Relaxed point defects in Y2O3 (Ia-3)

Each is one defect in a periodic cell, named by the atoms that it adds and removes. Nearby atoms may have rearranged, and its site needn't be the most stable one. Unless it was free, the lattice is the bulk crystal's, which may come from another functional.

One interstitial O atom (O49Y32, charge -2), relaxed in r2SCAN:
81
Lattice="0 0 -10.6102 0 10.6102 0 10.6102 0 0" pbc="T T T"
Y 7.94 0.37 -10.602
Y 2.655 4.97 -10.608
Y 2.508 10.374 -10.48
Y 5.322 2.668 -10.271
Y 0.012 7.936 -10.24
O 3.868 1.251 -9.493
O 9.008 9.359 -9.482
O 1.201 1.198 -9.411
O 9.245 1.715 -9.379
O 1.122 3.864 -9.36
O 6.898 4.061 -9.435
O 1.64 6.573 -9.449
O 6.448 6.932 -9.336
O 4.124 9.003 -9.321
O 6.576 1.16 -8.975
O 4.01 4.123 -9.025
O 9.325 6.47 -8.996
O 1.234 9.242 -8.896
Y 10.376 0.128 -8.103
Y 2.488 2.483 -8.123
Y 4.972 0.001 -7.96
Y 5.626 5.302 -7.968
Y 7.983 7.988 -7.963
Y 7.926 2.664 -7.943
Y 0.343 5.317 -7.941
Y 2.672 7.924 -7.947
O 9.318 4.169 -6.894
O 4.046 6.435 -6.879
O 6.592 9.449 -6.911
O 1.253 1.116 -6.745
O 4.128 1.583 -6.602
O 6.437 3.731 -6.567
O 9.457 8.977 -6.577
O 9.006 1.29 -6.489
O 1.588 4.006 -6.487
O 6.925 6.586 -6.469
O 1.178 6.894 -6.55
O 3.719 9.314 -6.442
Y 0.005 2.651 -5.641
Y 5.318 7.95 -5.641
Y 2.672 0.338 -5.292
Y 7.954 4.969 -5.295
Y 2.645 5.623 -5.308
Y 8 10.265 -5.338
Y 5.306 2.642 -4.986
Y 0.003 7.955 -4.965
O 6.937 1.274 -4.165
O 3.734 4.042 -4.177
O 9.002 6.575 -4.135
O 1.617 9.321 -4.14
O 1.163 1.635 -4.036
O 9.453 3.7 -4.021
O 4.144 6.92 -4.025
O 6.479 9 -4.035
O 4.064 1.173 -3.716
O 6.589 4.14 -3.69
O 1.278 6.444 -3.679
O 9.341 9.443 -3.706
Y 0.372 0.005 -2.674
Y 5.649 -0.001 -2.654
Y 2.667 2.668 -2.688
Y 4.972 5.313 -2.659
Y 7.991 2.648 -2.63
Y 10.269 5.272 -2.614
Y 2.651 7.979 -2.622
Y 7.968 7.965 -2.645
O 9.364 1.129 -1.605
O 1.293 4.12 -1.608
O 6.579 6.475 -1.613
O 4.037 9.451 -1.635
O 1.716 1.231 -1.368
O 6.474 1.612 -1.288
O 4.172 3.714 -1.295
O 9.448 6.903 -1.272
O 8.979 4.033 -1.159
O 3.704 6.589 -1.162
O 1.133 9.006 -1.249
O 6.908 9.338 -1.165
Y 5.275 7.996 -0.345
Y 0.13 2.506 -0.236
Y 7.959 5.645 -0.001
